Relaxed crystal structures

Ba4Y2Fe2O11 (Pmc21), relaxed in r2SCAN:
{"group": "Pmc2_1", "cell": {"a": 8.098, "b": 12.125, "c": 6.06}, "sites": [["Ba", "4c", 0.2272, 0.1071, 0], ["Ba", "4c", 0.2381, 0.3686, 0.4732], ["Y", "2a", 0, 0.3738, 0.9739], ["Y", "2b", 0.5, 0.1255, 0.5023], ["Fe", "2a", 0, 0.1385, 0.485], ["Fe", "2b", 0.5, 0.3402, 0.9763], ["O", "2a", 0, 0.0214, 0.2987], ["O", "2a", 0, 0.2362, 0.728], ["O", "2a", 0, 0.2537, 0.249], ["O", "2a", 0, 0.4873, 0.6976], ["O", "2b", 0.5, 0.0192, 0.79], ["O", "2b", 0.5, 0.2544, 0.2167], ["O", "2b", 0.5, 0.2911, 0.6999], ["O", "4c", 0.2267, 0.1295, 0.509], ["O", "4c", 0.2936, 0.3926, 0.9901]]}

Ba3FeSbO7 (I4mm), relaxed in r2SCAN:
{"group": "I4mm", "cell": {"a": 4.027, "c": 22.369}, "sites": [["Ba", "2a", 0, 0, 0], ["Ba", "2a", 0, 0, 0.1684], ["Ba", "2a", 0, 0, 0.37], ["Fe", "2a", 0, 0, 0.573], ["Sb", "2a", 0, 0, 0.7774], ["O", "2a", 0, 0, 0.4861], ["O", "2a", 0, 0, 0.6922], ["O", "2a", 0, 0, 0.8663], ["O", "4b", 0, 0.5, 0.0836], ["O", "4b", 0, 0.5, 0.2817]]}

Ba3FeSbO7 (Cmcm), relaxed in r2SCAN:
{"group": "Cmcm", "cell": {"a": 5.752, "b": 21.496, "c": 5.751}, "sites": [["Ba", "4c", 0, 0.7499, 0.25], ["Ba", "4c", 0, 0.9339, 0.25], ["Ba", "4c", 0, 0.5656, 0.25], ["Fe", "4c", 0, 0.3495, 0.25], ["Sb", "4c", 0, 0.1557, 0.25], ["O", "4c", 0, 0.2478, 0.25], ["O", "4c", 0, 0.4395, 0.25], ["O", "4c", 0, 0.0616, 0.25], ["O", "16h", 0.2532, 0.3456, 0.9974]]}

Ba3Ni6V2O8(AsO4)4 (P1), relaxed in r2SCAN:
{"group": "P1", "cell": {"a": 4.964, "b": 8.295, "c": 13.134, "alpha": 76.93, "beta": 79.11, "gamma": 72.6}, "sites": [["Ba", "1a", 0, 0, 0], ["Ba", "1a", 0.3348, 0.0035, 0.3334], ["Ba", "1a", 0.6675, 0.0029, 0.6673], ["Ni", "1a", 0.113, 0.5026, 0.2779], ["Ni", "1a", 0.2293, 0.4921, 0.0566], ["Ni", "1a", 0.4457, 0.5045, 0.6114], ["Ni", "1a", 0.5627, 0.4899, 0.3908], ["Ni", "1a", 0.7736, 0.5068, 0.9439], ["Ni", "1a", 0.8906, 0.4933, 0.7234], ["V", "1a", 0.1007, 0.2788, 0.5254], ["V", "1a", 0.768, 0.279, 0.1912], ["As", "1a", 0.2346, 0.7217, 0.8088], ["As", "1a", 0.431, 0.2796, 0.8585], ["As", "1a", 0.5717, 0.7189, 0.1435], ["As", "1a", 0.9057, 0.7192, 0.4759], ["O", "1a", 0.0369, 0.652, 0.5946], ["O", "1a", 0.0709, 0.3457, 0.1867], ["O", "1a", 0.14, 0.9352, 0.7845], ["O", "1a", 0.1612, 0.651, 0.3757], ["O", "1a", 0.1752, 0.3471, 0.9587], ["O", "1a", 0.1958, 0.0651, 0.549], ["O", "1a", 0.2745, 0.6518, 0.1475], ["O", "1a", 0.2982, 0.3462, 0.7401], ["O", "1a", 0.3657, 0.6552, 0.9275], ["O", "1a", 0.4028, 0.3457, 0.5218], ["O", "1a", 0.4763, 0.9326, 0.1206], ["O", "1a", 0.4902, 0.6541, 0.7085], ["O", "1a", 0.51, 0.3453, 0.2938], ["O", "1a", 0.5263, 0.0661, 0.8825], ["O", "1a", 0.6085, 0.6518, 0.4804], ["O", "1a", 0.635, 0.3469, 0.0709], ["O", "1a", 0.7047, 0.6503, 0.2617], ["O", "1a", 0.7282, 0.3471, 0.8537], ["O", "1a", 0.811, 0.933, 0.4518], ["O", "1a", 0.8262, 0.6525, 0.0423], ["O", "1a", 0.8419, 0.3459, 0.6276], ["O", "1a", 0.8626, 0.0653, 0.2148], ["O", "1a", 0.9374, 0.6541, 0.8134], ["O", "1a", 0.9684, 0.3454, 0.4049]]}
